Relaxed surfaces of Ba2Nd2Fe4O11 (Cmmm)

Miller indices refer to the conventional cell with roughly a = 8.1 Å, b = 15.8 Å, c = 4.0 Å. A slab's termination, or an adsorbate's site, needn't be the most stable one. Unless it was free, the lattice is the bulk crystal's, which may come from another functional.

A (110) slab (8 Ba, 16 Fe, 8 Nd and 44 O atoms), relaxed in r2SCAN with the first 42 atoms held:
76
Lattice="7.7891 0 0 -3.8945 8.732 0 0 0 29.9821" pbc="T T F"
Ba 0 1.089 11.446
Ba 3.895 1.089 11.446
O -1.947 5.455 11.446
O 1.947 5.455 11.446
Fe 1.947 3.737 12.326
Fe 5.842 3.737 12.326
O 0 3.816 12.286
O 3.895 3.816 12.286
O -1.947 7.858 12.537
O 1.947 7.858 12.537
Nd 0 6.294 13.083
Nd 3.895 6.294 13.083
O 1.947 1.964 13.235
O 5.842 1.964 13.235
O -1.947 4.939 14.034
O 1.947 4.939 14.034
Fe 1.947 0.27 14.105
Fe 5.842 0.27 14.105
O 0 8.556 14.333
O 3.895 8.556 14.333
Ba 0 2.907 14.991
Ba 3.895 2.907 14.991
O 0 5.99 15.649
O 3.895 5.99 15.649
O 1.947 0.875 15.948
O 5.842 0.875 15.948
Fe -1.947 5.544 15.878
Fe 1.947 5.544 15.878
O 1.947 3.849 16.747
O 5.842 3.849 16.747
Nd 0 8.251 16.899
Nd 3.895 8.251 16.899
O -1.947 6.688 17.445
O 1.947 6.688 17.445
O 0 1.998 17.696
O 3.895 1.998 17.696
Fe 1.947 2.076 17.656
Fe 5.842 2.076 17.656
O 1.947 0.359 18.537
O 5.842 0.359 18.537
Ba 0 4.725 18.537
Ba 3.895 4.725 18.537
Ba 3.894 7.753 8.002
O 0 2.221 8.41
O 3.895 2.393 8.597
Fe 1.951 1.962 8.865
Fe 5.838 1.962 8.865
O -2.115 5.917 8.863
O 2.115 5.917 8.863
O 1.875 0.23 9.534
O 5.914 0.23 9.534
Nd 3.894 4.637 9.906
Nd 0 4.731 9.866
O 1.871 3.023 10.395
O 5.917 3.023 10.395
Fe -1.92 7.154 10.412
Fe 1.92 7.154 10.412
O 0 7.047 10.621
O 3.895 7.137 10.615
O 3.895 7.409 19.367
O 0 7.499 19.361
O 2.023 2.791 19.587
O 5.766 2.791 19.587
Fe -1.92 7.392 19.57
Fe 1.92 7.392 19.57
Nd 3.895 1.083 20.116
Nd 0 1.176 20.076
O -2.019 5.584 20.448
O 2.02 5.584 20.448
Fe 1.943 3.851 21.117
Fe 5.846 3.852 21.117
O -2.115 8.629 21.119
O 2.115 8.629 21.119
O 0 3.421 21.386
O 3.895 3.593 21.572
Ba 3.895 6.792 21.98

A (110) slab with OH added as an adsorbate (8 Ba, 16 Fe, 1 H, 8 Nd and 45 O atoms, net moment 1 μB), relaxed in r2SCAN with the first 39 atoms held:
78
Lattice="7.7891 0 0 -3.8945 8.732 0 0 0 29.9821" pbc="T T F"
Ba 3.894 7.753 6.752
O 0 2.221 7.16
O 3.895 2.393 7.347
Fe 1.951 1.962 7.615
Fe 5.838 1.962 7.615
O -2.115 5.917 7.613
O 2.115 5.917 7.613
O 1.875 0.23 8.284
O 5.914 0.23 8.284
Nd 0 4.731 8.616
Nd 3.894 4.637 8.656
O 1.871 3.023 9.145
O 5.917 3.023 9.145
Fe -1.92 7.154 9.162
Fe 1.92 7.154 9.162
O 0 7.047 9.371
O 3.895 7.137 9.365
Ba 0 1.089 10.196
Ba 3.895 1.089 10.196
O -1.947 5.455 10.196
O 1.947 5.455 10.196
O 0 3.816 11.036
O 3.895 3.816 11.036
Fe 1.947 3.737 11.076
Fe 5.842 3.737 11.076
O -1.947 7.858 11.287
O 1.947 7.858 11.287
Nd 0 6.294 11.833
Nd 3.895 6.294 11.833
O 1.947 1.964 11.985
O 5.842 1.964 11.985
O -1.947 4.939 12.784
O 1.947 4.939 12.784
Fe 1.947 0.27 12.855
Fe 5.842 0.27 12.855
O 0 8.556 13.083
O 3.895 8.556 13.083
Ba 0 2.907 13.741
Ba 3.895 2.907 13.741
O -0.096 5.862 14.328
O 3.997 5.908 14.345
Fe 1.965 5.521 14.595
Fe -1.935 5.578 14.558
O 5.851 0.946 14.685
O 1.932 0.953 14.668
O 1.977 3.864 15.461
O 5.832 3.878 15.502
Nd 0.024 8.312 15.707
Nd 3.875 8.271 15.703
O -1.919 6.68 15.957
O 1.923 6.748 15.981
Fe 1.953 2.099 16.39
Fe 5.824 2.1 16.405
O 3.91 1.939 16.462
O -0.022 2.098 16.494
O 1.886 0.322 17.216
O 5.953 0.377 17.283
Ba 3.926 4.825 17.304
Ba 0.047 4.884 17.292
O 3.901 7.416 18.093
O 0.03 7.546 18.081
O 2.019 2.879 18.195
Fe -1.906 7.516 18.431
O 5.644 2.863 18.507
Fe 1.933 7.487 18.51
Nd -0.047 1.248 18.833
Nd 3.842 1.263 19.051
O -1.923 5.684 19.053
O 2.122 5.627 19.261
Fe 1.883 3.829 19.848
Fe -1.692 4.046 19.946
O -2.141 8.692 19.892
O 2.108 8.72 19.927
O 0.062 3.438 20.055
O 3.241 2.885 20.589
Ba 4.031 6.779 20.893
H 4.373 3.786 21.452
O 5.122 4.439 21.508

A (110) slab with OH added as an adsorbate (8 Ba, 16 Fe, 1 H, 8 Nd and 45 O atoms, net moment 1 μB), relaxed in r2SCAN with the first 39 atoms held:
78
Lattice="7.7891 0 0 -3.8945 8.732 0 0 0 29.9821" pbc="T T F"
Ba 3.894 7.753 6.752
O 0 2.221 7.16
O 3.895 2.393 7.347
Fe 1.951 1.962 7.615
Fe 5.838 1.962 7.615
O -2.115 5.917 7.613
O 2.115 5.917 7.613
O 1.875 0.23 8.284
O 5.914 0.23 8.284
Nd 0 4.731 8.616
Nd 3.894 4.637 8.656
O 1.871 3.023 9.145
O 5.917 3.023 9.145
Fe -1.92 7.154 9.162
Fe 1.92 7.154 9.162
O 0 7.047 9.371
O 3.895 7.137 9.365
Ba 0 1.089 10.196
Ba 3.895 1.089 10.196
O -1.947 5.455 10.196
O 1.947 5.455 10.196
O 0 3.816 11.036
O 3.895 3.816 11.036
Fe 1.947 3.737 11.076
Fe 5.842 3.737 11.076
O -1.947 7.858 11.287
O 1.947 7.858 11.287
Nd 0 6.294 11.833
Nd 3.895 6.294 11.833
O 1.947 1.964 11.985
O 5.842 1.964 11.985
O -1.947 4.939 12.784
O 1.947 4.939 12.784
Fe 1.947 0.27 12.855
Fe 5.842 0.27 12.855
O 0 8.556 13.083
O 3.895 8.556 13.083
Ba 0 2.907 13.741
Ba 3.895 2.907 13.741
O 0.008 5.97 14.38
O 3.885 5.973 14.4
Fe -1.939 5.544 14.631
Fe 1.94 5.532 14.634
O 1.945 0.898 14.7
O 5.844 0.921 14.698
O 1.946 3.836 15.518
O 5.846 3.843 15.496
Nd 0.011 8.188 15.686
Nd 3.884 8.166 15.707
O -1.93 6.728 16.134
O 1.926 6.696 16.168
Fe 1.946 2.018 16.282
Fe 5.846 2.068 16.357
O 0.018 2.035 16.517
O 3.878 1.99 16.525
O 5.848 0.365 17.279
Ba 3.895 4.778 17.295
O 1.938 0.428 17.374
Ba 0.004 4.821 17.366
O 3.898 7.433 18.113
O -0.013 7.526 18.134
O 5.805 2.811 18.323
Fe 1.918 7.452 18.359
Fe -1.93 7.469 18.488
O 2.015 2.846 18.579
Nd 0.015 1.224 18.854
Nd 3.905 1.19 18.882
O 2.03 5.579 19.072
O -2.035 5.63 19.225
Fe 5.836 3.888 19.848
O 2.106 8.645 19.885
Fe 1.933 3.919 19.995
O -2.136 8.658 19.95
O 0.003 3.496 20.117
O 3.959 3.561 20.219
Ba 3.723 6.699 20.837
O 1.967 4.696 21.685
H 1.033 4.802 21.901

A (110) slab with OH added as an adsorbate (8 Ba, 16 Fe, 1 H, 8 Nd and 45 O atoms, net moment 1 μB), relaxed in r2SCAN with the first 39 atoms held:
78
Lattice="7.7891 0 0 -3.8945 8.732 0 0 0 29.9821" pbc="T T F"
Ba 3.894 7.753 6.752
O 0 2.221 7.16
O 3.895 2.393 7.347
Fe 1.951 1.962 7.615
Fe 5.838 1.962 7.615
O -2.115 5.917 7.613
O 2.115 5.917 7.613
O 1.875 0.23 8.284
O 5.914 0.23 8.284
Nd 0 4.731 8.616
Nd 3.894 4.637 8.656
O 1.871 3.023 9.145
O 5.917 3.023 9.145
Fe -1.92 7.154 9.162
Fe 1.92 7.154 9.162
O 0 7.047 9.371
O 3.895 7.137 9.365
Ba 0 1.089 10.196
Ba 3.895 1.089 10.196
O -1.947 5.455 10.196
O 1.947 5.455 10.196
O 0 3.816 11.036
O 3.895 3.816 11.036
Fe 1.947 3.737 11.076
Fe 5.842 3.737 11.076
O -1.947 7.858 11.287
O 1.947 7.858 11.287
Nd 0 6.294 11.833
Nd 3.895 6.294 11.833
O 1.947 1.964 11.985
O 5.842 1.964 11.985
O -1.947 4.939 12.784
O 1.947 4.939 12.784
Fe 1.947 0.27 12.855
Fe 5.842 0.27 12.855
O 0 8.556 13.083
O 3.895 8.556 13.083
Ba 0 2.907 13.741
Ba 3.895 2.907 13.741
O -0.095 5.871 14.327
O 3.987 5.913 14.339
Fe -1.947 5.578 14.544
Fe 1.945 5.521 14.61
O 1.927 0.943 14.676
O 5.872 0.949 14.674
O 5.824 3.87 15.437
O 1.958 3.879 15.526
Nd -0.001 8.312 15.682
Nd 3.895 8.281 15.689
O -1.928 6.657 15.959
O 1.921 6.772 15.983
O 3.893 1.931 16.424
Fe 5.84 2.127 16.389
O 0.021 2.105 16.526
Fe 1.975 2.091 16.455
O 1.852 0.321 17.242
O 5.898 0.384 17.258
Ba 3.889 4.823 17.291
Ba -0.048 4.883 17.276
O 3.917 7.414 18.085
O -0.045 7.547 18.066
O 5.711 2.913 18.216
Fe 1.922 7.481 18.352
O 2.199 2.817 18.472
Fe -1.937 7.473 18.556
Nd 0.042 1.211 18.845
Nd 3.964 1.177 18.997
O 1.907 5.665 18.954
O -2.108 5.618 19.305
Fe 5.956 3.844 19.847
O 1.832 0.017 19.913
Fe 1.724 4.041 19.917
O 2.12 8.654 19.857
O -0.045 3.407 20.017
O 4.674 2.764 20.725
Ba 3.644 6.697 20.927
H 3.929 3.34 21.108
O 2.803 4.398 21.295

A (110) slab with OH added as an adsorbate (8 Ba, 16 Fe, 1 H, 8 Nd and 45 O atoms, net moment 1 μB), relaxed in r2SCAN with the first 39 atoms held:
78
Lattice="7.7891 0 0 -3.8945 8.732 0 0 0 29.9821" pbc="T T F"
Ba 3.894 7.753 6.752
O 0 2.221 7.16
O 3.895 2.393 7.347
Fe 1.951 1.962 7.615
Fe 5.838 1.962 7.615
O -2.115 5.917 7.613
O 2.115 5.917 7.613
O 1.875 0.23 8.284
O 5.914 0.23 8.284
Nd 0 4.731 8.616
Nd 3.894 4.637 8.656
O 1.871 3.023 9.145
O 5.917 3.023 9.145
Fe -1.92 7.154 9.162
Fe 1.92 7.154 9.162
O 0 7.047 9.371
O 3.895 7.137 9.365
Ba 0 1.089 10.196
Ba 3.895 1.089 10.196
O -1.947 5.455 10.196
O 1.947 5.455 10.196
O 0 3.816 11.036
O 3.895 3.816 11.036
Fe 1.947 3.737 11.076
Fe 5.842 3.737 11.076
O -1.947 7.858 11.287
O 1.947 7.858 11.287
Nd 0 6.294 11.833
Nd 3.895 6.294 11.833
O 1.947 1.964 11.985
O 5.842 1.964 11.985
O -1.947 4.939 12.784
O 1.947 4.939 12.784
Fe 1.947 0.27 12.855
Fe 5.842 0.27 12.855
O 0 8.556 13.083
O 3.895 8.556 13.083
Ba 0 2.907 13.741
Ba 3.895 2.907 13.741
O -0.014 5.95 14.379
O 3.915 5.992 14.393
Fe -1.945 5.546 14.633
Fe 1.959 5.549 14.609
O 1.925 0.905 14.716
O 5.856 0.922 14.696
O 1.989 3.846 15.466
O 5.818 3.848 15.514
Nd 0.018 8.23 15.663
Nd 3.87 8.203 15.694
O 1.921 6.703 16.111
O -1.914 6.696 16.207
Fe 1.955 2.127 16.372
Fe 5.822 2.069 16.365
O 3.889 1.877 16.486
O -0.006 2.105 16.522
O 1.822 0.29 17.301
O 5.965 0.393 17.303
Ba 3.918 4.809 17.303
Ba 0.042 4.878 17.263
O 3.857 7.389 18.109
O 0.046 7.588 18.059
O 2.05 2.849 18.228
Fe -1.926 7.493 18.28
O 5.611 2.883 18.528
Fe 1.937 7.44 18.478
Nd -0.077 1.23 18.818
Nd 3.926 1.178 18.963
O -1.882 5.787 18.963
O 2.091 5.582 19.28
Fe 1.838 3.812 19.836
O -2.088 8.538 19.78
Fe -1.694 4.115 19.94
O 2.075 8.706 19.896
O 0.046 3.417 20.062
O 3.128 2.731 20.715
Ba 4.065 6.727 20.887
H 3.855 3.314 21.101
O 4.973 4.444 21.276

A (110) slab (8 Ba, 16 Fe, 8 Nd and 44 O atoms), relaxed in r2SCAN with the first 39 atoms held:
76
Lattice="7.7891 0 0 -3.8945 8.732 0 0 0 29.9821" pbc="T T F"
Ba 3.894 7.753 6.752
O 0 2.221 7.16
O 3.895 2.393 7.347
Fe 1.951 1.962 7.615
Fe 5.838 1.962 7.615
O -2.115 5.917 7.613
O 2.115 5.917 7.613
O 1.875 0.23 8.284
O 5.914 0.23 8.284
Nd 0 4.731 8.616
Nd 3.894 4.637 8.656
O 1.871 3.023 9.145
O 5.917 3.023 9.145
Fe -1.92 7.154 9.162
Fe 1.92 7.154 9.162
O 0 7.047 9.371
O 3.895 7.137 9.365
Ba 0 1.089 10.196
Ba 3.895 1.089 10.196
O -1.947 5.455 10.196
O 1.947 5.455 10.196
O 0 3.816 11.036
O 3.895 3.816 11.036
Fe 1.947 3.737 11.076
Fe 5.842 3.737 11.076
O -1.947 7.858 11.287
O 1.947 7.858 11.287
Nd 0 6.294 11.833
Nd 3.895 6.294 11.833
O 1.947 1.964 11.985
O 5.842 1.964 11.985
O -1.947 4.939 12.784
O 1.947 4.939 12.784
Fe 1.947 0.27 12.855
Fe 5.842 0.27 12.855
O 0 8.556 13.083
O 3.895 8.556 13.083
Ba 0 2.907 13.741
Ba 3.895 2.907 13.741
O 0 5.956 14.377
O 3.894 5.991 14.406
Fe -1.946 5.538 14.631
Fe 1.946 5.538 14.632
O 1.928 0.91 14.701
O 5.861 0.91 14.701
O 1.986 3.842 15.504
O 5.803 3.842 15.504
Nd 0 8.197 15.645
Nd 3.895 8.179 15.703
O -1.912 6.69 16.17
O 1.912 6.69 16.171
Fe 1.942 2.059 16.348
Fe 5.847 2.059 16.348
O 3.894 1.873 16.503
O 0 2.145 16.522
O 1.815 0.373 17.298
O 5.973 0.373 17.298
Ba 0 4.849 17.341
Ba 3.894 4.782 17.289
O 3.894 7.348 18.142
O 0 7.604 18.096
O 2.086 2.811 18.385
O 5.701 2.812 18.384
Fe -1.93 7.465 18.394
Fe 1.93 7.464 18.394
Nd 0 1.262 18.832
Nd 3.895 1.159 18.857
O -1.974 5.636 19.205
O 1.973 5.636 19.205
Fe 1.95 3.905 19.884
Fe 5.839 3.905 19.884
O -2.131 8.661 19.904
O 2.131 8.66 19.904
O -0.001 3.465 20.129
O 3.894 3.747 20.39
Ba 3.894 6.79 20.758

A (110) slab (8 Ba, 16 Fe, 8 Nd and 44 O atoms), relaxed in HSE06+D4 with the first 39 atoms held:
76
Lattice="7.7891 0 0 -3.8945 8.732 0 0 0 29.9821" pbc="T T F"
Ba 3.894 7.753 6.752
O 0 2.221 7.16
O 3.895 2.393 7.347
Fe 1.951 1.962 7.615
Fe 5.838 1.962 7.615
O -2.115 5.917 7.613
O 2.115 5.917 7.613
O 1.875 0.23 8.284
O 5.914 0.23 8.284
Nd 0 4.731 8.616
Nd 3.894 4.637 8.656
O 1.871 3.023 9.145
O 5.917 3.023 9.145
Fe -1.92 7.154 9.162
Fe 1.92 7.154 9.162
O 0 7.047 9.371
O 3.895 7.137 9.365
Ba 0 1.089 10.196
Ba 3.895 1.089 10.196
O -1.947 5.455 10.196
O 1.947 5.455 10.196
O 0 3.816 11.036
O 3.895 3.816 11.036
Fe 1.947 3.737 11.076
Fe 5.842 3.737 11.076
O -1.947 7.858 11.287
O 1.947 7.858 11.287
Nd 0 6.294 11.833
Nd 3.895 6.294 11.833
O 1.947 1.964 11.985
O 5.842 1.964 11.985
O -1.947 4.939 12.784
O 1.947 4.939 12.784
Fe 1.947 0.27 12.855
Fe 5.842 0.27 12.855
O 0 8.556 13.083
O 3.895 8.556 13.083
Ba 0 2.907 13.741
Ba 3.895 2.907 13.741
O 0 5.956 14.357
O 3.895 6.01 14.391
Fe -1.95 5.529 14.621
Fe 1.95 5.529 14.621
O 1.922 0.913 14.685
O 5.867 0.913 14.685
O 2.011 3.843 15.482
O 5.778 3.843 15.482
Nd 0 8.198 15.598
Nd 3.895 8.175 15.663
O -1.9 6.7 16.145
O 1.9 6.7 16.145
Fe 1.939 2.054 16.34
Fe 5.85 2.054 16.34
O 3.895 1.826 16.472
O 0 2.204 16.494
O 1.755 0.37 17.251
O 6.034 0.37 17.251
Ba 3.895 4.767 17.258
Ba 0 4.853 17.287
O 0 7.636 18.025
O 3.895 7.285 18.081
Fe -1.941 7.45 18.294
Fe 1.941 7.45 18.294
O 2.115 2.787 18.356
O 5.674 2.787 18.356
Nd 3.895 1.119 18.81
Nd 0 1.252 18.795
O -1.947 5.616 19.127
O 1.947 5.616 19.127
Fe 1.952 3.908 19.823
Fe 5.837 3.908 19.823
O -2.144 8.629 19.827
O 2.144 8.629 19.827
O 0 3.44 20.068
O 3.895 3.805 20.365
Ba 3.894 6.789 20.67

A (110) slab with OH added as an adsorbate (8 Ba, 16 Fe, 1 H, 8 Nd and 45 O atoms, net moment 1 μB), relaxed in HSE06+D4 with the first 39 atoms held:
78
Lattice="7.7891 0 0 -3.8945 8.732 0 0 0 29.9821" pbc="T T F"
Ba 3.894 7.753 6.752
O 0 2.221 7.16
O 3.895 2.393 7.347
Fe 1.951 1.962 7.615
Fe 5.838 1.962 7.615
O -2.115 5.917 7.613
O 2.115 5.917 7.613
O 1.875 0.23 8.284
O 5.914 0.23 8.284
Nd 0 4.731 8.616
Nd 3.894 4.637 8.656
O 1.871 3.023 9.145
O 5.917 3.023 9.145
Fe -1.92 7.154 9.162
Fe 1.92 7.154 9.162
O 0 7.047 9.371
O 3.895 7.137 9.365
Ba 0 1.089 10.196
Ba 3.895 1.089 10.196
O -1.947 5.455 10.196
O 1.947 5.455 10.196
O 0 3.816 11.036
O 3.895 3.816 11.036
Fe 1.947 3.737 11.076
Fe 5.842 3.737 11.076
O -1.947 7.858 11.287
O 1.947 7.858 11.287
Nd 0 6.294 11.833
Nd 3.895 6.294 11.833
O 1.947 1.964 11.985
O 5.842 1.964 11.985
O -1.947 4.939 12.784
O 1.947 4.939 12.784
Fe 1.947 0.27 12.855
Fe 5.842 0.27 12.855
O 0 8.556 13.083
O 3.895 8.556 13.083
Ba 0 2.907 13.741
Ba 3.895 2.907 13.741
O -0.112 5.855 14.307
O 4.004 5.906 14.317
Fe -1.948 5.57 14.524
Fe 1.948 5.509 14.6
O 1.924 0.951 14.663
O 5.876 0.958 14.659
O 5.822 3.877 15.406
O 1.961 3.882 15.512
Nd -0.001 8.323 15.655
Nd 3.895 8.29 15.664
O -1.925 6.655 15.91
O 1.919 6.796 15.929
O 3.893 1.914 16.385
Fe 1.974 2.08 16.433
Fe 5.84 2.117 16.362
O 0.021 2.103 16.499
O 1.841 0.31 17.204
O 5.903 0.38 17.22
Ba -0.054 4.88 17.22
Ba 3.892 4.812 17.254
O 3.92 7.393 18.021
O -0.048 7.545 18.004
O 5.696 2.908 18.171
Fe 1.922 7.466 18.277
O 2.216 2.792 18.425
Fe -1.938 7.47 18.496
Nd 0.043 1.184 18.799
O 1.899 5.64 18.866
Nd 3.97 1.164 18.951
O -2.109 5.602 19.246
Fe 5.964 3.832 19.786
Fe 1.725 4.027 19.849
O 2.122 8.622 19.793
O 1.831 0 19.854
O -0.045 3.372 19.952
O 4.673 2.77 20.663
Ba 3.626 6.684 20.854
H 3.931 3.348 21.04
O 2.803 4.403 21.216

A (010) slab (8 Ba, 16 Fe, 8 Nd and 44 O atoms, net moment 1.9 μB), relaxed in r2SCAN with the first 32 atoms held:
76
Lattice="7.7891 0 0 0 7.9691 0 0 0 29.4351" pbc="T T F"
O 0 3.985 11.685
O 3.895 3.985 11.685
Fe 1.947 0 11.786
Fe 5.842 0 11.786
Fe 1.947 3.985 11.773
Fe 5.842 3.985 11.773
O 1.947 0 13.69
O 5.842 0 13.69
Ba 0 1.992 13.728
Ba 3.895 1.992 13.728
Ba 0 5.977 13.728
Ba 3.895 5.977 13.728
O 1.947 3.985 13.765
O 5.842 3.985 13.765
Fe 1.947 0 15.683
Fe 5.842 0 15.683
Fe 1.947 3.985 15.67
Fe 5.842 3.985 15.67
O 0 0 15.771
O 3.895 0 15.771
O 1.947 2.068 15.972
O 5.842 2.068 15.972
O 1.947 5.901 15.972
O 5.842 5.901 15.972
O 0 3.985 16.171
O 3.895 3.985 16.171
O 1.947 0 17.613
O 5.842 0 17.613
Nd 0 1.84 17.613
Nd 3.895 1.84 17.613
Nd 0 6.129 17.613
Nd 3.895 6.129 17.613
O 0.004 3.985 7.922
O 3.891 3.985 7.922
Fe 5.842 0 8.037
Fe 1.947 3.985 7.973
Fe 5.842 3.985 7.986
Fe 1.947 0 8.233
O 5.842 1.838 8.319
O 5.842 6.131 8.319
O 1.947 1.824 8.351
O 1.947 6.146 8.351
O 0.075 0 8.498
O 3.819 0 8.498
Nd 0.01 2.114 9.813
Nd 3.884 2.114 9.813
O 1.947 3.985 9.832
O 5.842 3.985 9.84
Nd 0.01 5.855 9.813
Nd 3.884 5.855 9.813
O 3.902 0 11.322
O 7.781 0 11.322
O 1.947 1.928 11.517
O 5.842 1.922 11.511
O 1.947 6.041 11.517
O 5.842 6.047 11.511
O 0 3.985 19.111
O 3.894 3.985 19.111
O 1.947 2.065 19.282
O 5.842 2.065 19.282
O 1.947 5.904 19.282
O 5.842 5.904 19.282
O 0 0 19.438
O 3.895 0 19.438
Fe 1.947 0 19.575
Fe 5.842 0 19.575
Fe 1.947 3.985 19.62
Fe 5.842 3.985 19.62
Ba 0 1.963 21.382
Ba 3.894 1.963 21.382
Ba 0 6.006 21.382
Ba 3.894 6.006 21.382
O 1.947 0 21.526
O 5.842 0 21.525
O 1.947 3.985 21.508
O 5.842 3.985 21.508

A (110) slab (8 Ba, 16 Fe, 8 Nd and 44 O atoms), relaxed in r2SCAN with the first 34 atoms held:
76
Lattice="7.7891 0 0 -3.8945 8.732 0 0 0 29.9821" pbc="T T F"
Fe 1.947 3.737 12.326
Fe 5.842 3.737 12.326
O 0 3.816 12.286
O 3.895 3.816 12.286
O -1.947 7.858 12.537
O 1.947 7.858 12.537
Nd 0 6.294 13.083
Nd 3.895 6.294 13.083
O 1.947 1.964 13.235
O 5.842 1.964 13.235
O -1.947 4.939 14.034
O 1.947 4.939 14.034
Fe 1.947 0.27 14.105
Fe 5.842 0.27 14.105
O 0 8.556 14.333
O 3.895 8.556 14.333
Ba 0 2.907 14.991
Ba 3.895 2.907 14.991
O 0 5.99 15.649
O 3.895 5.99 15.649
O 1.947 0.875 15.948
O 5.842 0.875 15.948
Fe -1.947 5.544 15.878
Fe 1.947 5.544 15.878
O 1.947 3.849 16.747
O 5.842 3.849 16.747
Nd 0 8.251 16.899
Nd 3.895 8.251 16.899
O -1.947 6.688 17.445
O 1.947 6.688 17.445
O 0 1.998 17.696
O 3.895 1.998 17.696
Fe 1.947 2.076 17.656
Fe 5.842 2.076 17.656
Ba 3.895 7.711 7.968
O 0 2.211 8.408
O 3.895 2.351 8.603
O -2.135 5.877 8.829
O 2.135 5.877 8.83
Fe 1.943 1.929 8.869
Fe 5.846 1.929 8.869
O 1.865 0.187 9.515
O 5.925 0.187 9.515
Nd 3.895 4.58 9.902
Nd 0 4.658 9.878
O 1.866 2.992 10.395
O 5.923 2.992 10.395
Fe -1.923 7.095 10.355
Fe 1.924 7.095 10.356
O 0 7.016 10.593
O 3.895 7.095 10.608
Ba 3.895 0.946 11.41
O -1.936 5.431 11.418
O 1.937 5.432 11.418
Ba 0 0.985 11.482
Ba 3.894 4.829 18.5
O 1.958 0.382 18.564
O 5.831 0.382 18.564
Ba 0 4.867 18.572
O 0 7.529 19.389
O 3.894 7.451 19.374
O 2.028 2.822 19.587
O 5.761 2.822 19.587
Fe -1.924 7.45 19.626
Fe 1.923 7.451 19.627
Nd 0 1.234 20.08
Nd 3.894 1.156 20.104
O -2.03 5.627 20.467
O 2.03 5.627 20.468
Fe 1.951 3.885 21.113
Fe 5.837 3.885 21.113
O -2.135 8.668 21.152
O 2.135 8.668 21.153
O 0 3.462 21.379
O 3.894 3.603 21.574
Ba 3.895 6.835 22.014

A (111) slab (16 Ba, 32 Fe, 16 Nd and 88 O atoms), relaxed in r2SCAN with the first 74 atoms held:
152
Lattice="9.5611 0 0 -0.2538 14.7771 0 0 0 30.3755" pbc="T T F"
Fe 8.627 2.843 12.201
O 1.179 6.313 12.235
O 6.255 6.592 12.179
Fe 3.72 10.231 12.201
O 5.833 13.702 12.235
O 1.348 13.98 12.179
Nd 2.332 1.673 12.563
O 7.079 1.815 12.619
Nd 6.985 9.061 12.563
O 2.172 9.203 12.619
O 8.074 4.543 12.955
O 3.167 11.931 12.955
Fe 5.46 0.739 13.057
Fe 0.553 8.128 13.057
O 2.61 4.17 13.164
O 7.263 11.559 13.164
Ba 3.765 7.086 13.481
O 8.545 7.086 13.481
O 3.638 14.475 13.481
Ba 8.419 14.475 13.481
O 0.266 2.614 13.798
O 4.92 10.002 13.798
Fe 6.977 6.044 13.905
Fe 2.07 13.433 13.905
O 4.363 2.241 14.006
O 9.017 9.63 14.006
O 5.358 4.969 14.343
O 0.45 12.358 14.343
Nd 0.544 5.111 14.399
Nd 5.198 12.5 14.399
O 1.697 0.47 14.727
O 6.351 7.859 14.727
O 6.182 0.192 14.783
Fe 3.81 3.941 14.761
O 1.274 7.581 14.783
Fe 8.464 11.329 14.761
Ba 7.012 2.892 15.188
Ba 2.104 10.281 15.188
Fe 0.652 1.844 15.615
O 2.766 5.314 15.648
O 7.842 5.592 15.592
Fe 5.306 9.232 15.615
O 7.419 12.703 15.648
O 2.934 12.981 15.592
Nd 3.918 0.674 15.976
O 8.666 0.816 16.033
Nd 8.572 8.062 15.976
O 3.758 8.204 16.033
O 0.099 3.543 16.369
O 4.753 10.932 16.369
Fe 2.139 7.129 16.471
Fe 6.793 14.517 16.471
O 4.196 3.171 16.578
O 8.85 10.559 16.578
O 0.571 6.087 16.895
Ba 5.351 6.087 16.895
Ba 0.444 13.476 16.895
O 5.224 13.476 16.895
O 1.853 1.615 17.211
O 6.506 9.003 17.211
Fe 8.563 5.045 17.319
Fe 3.656 12.434 17.319
O 5.949 1.242 17.42
O 1.042 8.631 17.42
O 6.944 3.97 17.756
Nd 2.131 4.112 17.813
O 2.037 11.358 17.756
Nd 6.785 11.5 17.813
O 7.937 6.86 18.141
O 3.029 14.248 18.141
Fe 5.396 2.942 18.175
O 2.861 6.582 18.197
Fe 0.489 10.33 18.175
O 7.514 13.97 18.197
O 3.346 10.78 7.822
O 8.215 2.645 8.124
O 2.692 2.854 8.125
Ba 3.95 5.035 8.228
O 4.482 7.822 8.836
Fe 1.963 11.208 8.871
Fe 7.023 3.733 8.955
O 0.511 9.992 9.08
O 5.388 2.781 9.191
Nd 0.665 2.916 9.239
Nd 5.027 10.218 9.201
O 6.309 5.42 9.397
Fe 3.613 2.011 9.525
O 1.472 12.82 9.669
O 0.957 5.174 9.833
O 7.282 7.921 9.822
Fe 8.5 9.305 9.777
O 2.324 0.643 9.927
O 5.468 12.496 9.936
Ba 7.001 0.676 9.95
Ba 2.178 8.033 10.014
Fe 5.542 7.089 10.187
O 3.083 10.773 10.457
Fe 0.605 14.311 10.457
O 8.081 3.686 10.555
O 7.419 10.614 10.572
O 2.777 3.222 10.775
O 3.765 5.961 10.828
O 8.398 13.515 10.825
Nd 8.507 6.054 11.074
Nd 3.623 13.486 11.05
O 4.595 1.049 11.232
O 0.103 1.511 11.157
Fe 6.884 12.38 11.235
Fe 2.233 4.973 11.335
O 4.919 8.989 11.286
O 9.272 8.566 11.358
Ba 5.376 3.923 11.766
Ba 0.482 11.301 11.755
Ba 8.634 1.872 18.621
Ba 3.741 9.25 18.61
O 9.405 4.607 19.017
Fe 6.883 8.2 19.04
Fe 2.233 0.793 19.141
O 4.197 4.184 19.09
O 4.521 12.124 19.144
O 9.013 11.662 19.219
Nd 0.609 7.119 19.301
Nd 5.24 14.464 19.325
O 5.351 7.212 19.548
O 6.34 9.951 19.601
O 0.465 14.435 19.55
O 1.697 2.56 19.804
O 1.035 9.487 19.821
O 6.033 2.4 19.918
Fe 8.257 13.639 19.918
Fe 3.574 6.084 20.189
O 3.648 0.677 20.439
Ba 6.939 5.14 20.361
Ba 2.116 12.498 20.425
O 6.793 12.53 20.448
O 8.16 7.999 20.543
Fe 0.616 3.868 20.598
O 1.834 5.252 20.554
O 7.644 0.353 20.707
Fe 5.503 11.162 20.851
O 2.807 7.753 20.978
Nd 8.451 10.257 21.136
Nd 4.089 2.955 21.175
O 3.728 10.392 21.184
O 8.605 3.181 21.295
Fe 2.093 9.441 21.421
Fe 7.153 1.966 21.504
O 4.634 5.351 21.54
Ba 5.166 8.138 22.147
O 6.424 10.319 22.251
O 0.901 10.528 22.252
O 5.77 2.393 22.554
